Relaxed structures: CaNi2P4

Films of CaNi2P4 with (100) faces were cut to different thicknesses. Each has the bulk's composition, and bare surfaces. Indices refer to the conventional cell of the ordered crystal (Fddd). The in-plane lattice was held at the bulk's, and all atoms relaxed.

The (100) surface of CaNi2P4 (Fddd), 3.8 Å film, relaxed in r2SCAN:
21
Lattice="10.5774 -0.0283 0 -4.0241 8.331 0 0 0 16.1667" pbc="T T F"
P 5.483 1.926 6.557
P 1.07 6.377 6.557
P 3.434 1.145 7.072
Ca 3.277 4.151 7.101
P 3.119 7.158 7.072
Ni 7.276 0.98 7.205
Ni -0.723 7.323 7.205
P -0.404 3.044 7.604
P 6.958 5.258 7.604
Ca 0 0 8.083
Ni 6.476 3.128 8.083
Ni 0.077 5.175 8.083
P 8.444 2.181 8.563
P -1.891 6.122 8.563
Ni 1.263 3.213 8.962
Ni 5.291 5.09 8.962
Ca 5.289 -0.014 9.066
P 3.032 1.978 9.095
P 3.522 6.324 9.095
P 4.917 3.097 9.609
P 1.636 5.205 9.609

The (100) surface of CaNi2P4 (Fddd), 3.8 Å film, relaxed in PBEsol:
21
Lattice="10.5605 0 0 -3.9955 8.272 0 0 0 16.1667" pbc="T T F"
P 5.481 1.925 6.571
P 1.084 6.347 6.571
P 3.426 1.154 7.07
Ca 3.282 4.136 7.132
P 3.139 7.118 7.07
Ni 7.28 0.985 7.217
Ni -0.715 7.287 7.217
P -0.4 3.031 7.597
P 6.965 5.241 7.597
Ca 0 0 8.083
Ni 6.476 3.128 8.083
Ni 0.089 5.144 8.083
P 8.435 2.197 8.57
P -1.87 6.075 8.57
Ni 1.268 3.181 8.949
Ni 5.297 5.09 8.949
Ca 5.28 0 9.035
P 3.034 1.966 9.097
P 3.531 6.306 9.097
P 4.915 3.096 9.596
P 1.65 5.176 9.596

The (100) surface of CaNi2P4 (Fddd), 5.1 Å film, relaxed in r2SCAN:
28
Lattice="10.5774 -0.0283 0 -4.0241 8.331 0 0 0 17.4416" pbc="T T F"
P 5.385 1.972 6.517
P 1.168 6.331 6.517
Ni 7.194 0.947 7.013
Ni -0.641 7.356 7.013
P 3.447 1.162 7.057
Ca 3.277 4.151 7.135
P 3.107 7.14 7.057
P -0.267 3.022 7.772
P 6.82 5.281 7.772
Ni 6.454 3.15 8.013
Ni 0.099 5.152 8.013
P 8.386 2.07 8.348
P -1.832 6.233 8.348
Ca 0 0 8.37
Ca 5.289 -0.014 9.072
P 3.097 2.084 9.093
P 3.456 6.218 9.093
Ni 1.165 3.165 9.429
Ni 5.388 5.138 9.429
P 5.022 3.008 9.67
P 1.531 5.295 9.67
Ca -2.012 4.166 10.306
Ni 1.905 0.961 10.429
P 8.735 1.148 10.385
P -2.182 7.154 10.385
Ni 4.648 7.341 10.429
P 0.097 1.986 10.924
P 6.457 6.317 10.924

The (100) surface of CaNi2P4 (Fddd), 5.1 Å film, relaxed in PBEsol:
28
Lattice="10.5605 0 0 -3.9955 8.272 0 0 0 17.4416" pbc="T T F"
P 5.376 1.985 6.53
P 1.189 6.287 6.53
Ni 7.182 0.963 7.02
Ni -0.617 7.309 7.02
P 3.435 1.166 7.051
P 3.13 7.106 7.051
Ca 3.282 4.136 7.165
P -0.263 2.995 7.777
P 6.828 5.277 7.777
Ni 6.451 3.157 8.021
Ni 0.114 5.115 8.021
Ca 0 0 8.401
P 8.37 2.078 8.358
P -1.805 6.194 8.358
Ca 5.28 0 9.04
P 3.09 2.078 9.084
P 3.475 6.194 9.084
Ni 1.17 3.157 9.42
Ni 5.394 5.115 9.42
P 5.017 2.995 9.664
P 1.548 5.277 9.664
Ca -1.998 4.136 10.276
Ni 1.902 0.963 10.421
P 8.715 1.166 10.391
P -2.15 7.106 10.391
Ni 4.663 7.309 10.421
P 0.096 1.985 10.912
P 6.469 6.287 10.912

The (100) surface of CaNi2P4 (Fddd), 6.4 Å film, relaxed in r2SCAN:
35
Lattice="10.5774 -0.0283 0 -4.0241 8.331 0 0 0 18.7165" pbc="T T F"
P 5.375 2.018 6.515
P 1.179 6.284 6.515
P 3.519 1.09 7.046
Ca 3.277 4.151 6.955
P 3.035 7.212 7.046
Ni 7.165 1.004 7.089
Ni -0.612 7.298 7.089
P -0.244 2.965 7.694
P 6.798 5.338 7.694
Ni 6.464 3.191 8.055
Ni 0.09 5.112 8.055
Ca 0 0 8.271
P 8.423 2.127 8.368
P -1.869 6.176 8.368
P 3.068 2.056 9.026
P 3.485 6.247 9.026
Ca 5.289 -0.014 9.358
Ni 1.199 3.148 9.358
Ni 5.354 5.155 9.358
P 5.047 3.012 9.691
P 1.506 5.291 9.691
P 8.914 1.11 10.349
P -2.361 7.193 10.349
Ca -2.012 4.166 10.445
Ni 2.048 1.058 10.662
Ni 4.506 7.245 10.662
P 0.158 2.131 11.022
P 6.395 6.172 11.022
Ni 7.253 0.822 11.627
Ni -0.7 7.48 11.627
P 5.524 2.059 11.67
P 1.03 6.244 11.67
Ca 3.277 4.151 11.761
P 3.643 1.182 12.201
P 2.91 7.121 12.201

The (100) surface of CaNi2P4 (Fddd), 6.4 Å film, relaxed in PBEsol:
35
Lattice="10.5605 0 0 -3.9955 8.272 0 0 0 18.7165" pbc="T T F"
P 5.375 2.026 6.533
P 1.19 6.246 6.533
P 3.511 1.101 7.047
Ca 3.282 4.136 7.006
P 3.054 7.171 7.047
Ni 7.16 1.011 7.103
Ni -0.595 7.261 7.103
P -0.23 2.941 7.706
P 6.795 5.33 7.706
Ni 6.465 3.195 8.058
Ni 0.1 5.077 8.058
Ca 0 0 8.301
P 8.413 2.14 8.374
P -1.848 6.132 8.374
P 3.076 2.045 9.035
P 3.489 6.227 9.035
Ca 5.28 0 9.358
Ni 1.212 3.136 9.358
Ni 5.353 5.136 9.358
P 5.049 2.998 9.682
P 1.516 5.274 9.682
P 8.904 1.123 10.343
P -2.339 7.149 10.343
Ca -1.998 4.136 10.415
Ni 2.041 1.058 10.659
Ni 4.524 7.214 10.659
P 0.163 2.127 11.011
P 6.402 6.145 11.011
Ni 7.241 0.844 11.613
Ni -0.676 7.428 11.613
P 5.518 2.071 11.67
Ca 3.282 4.136 11.711
P 1.047 6.201 11.67
P 3.634 1.185 12.183
P 2.931 7.087 12.183
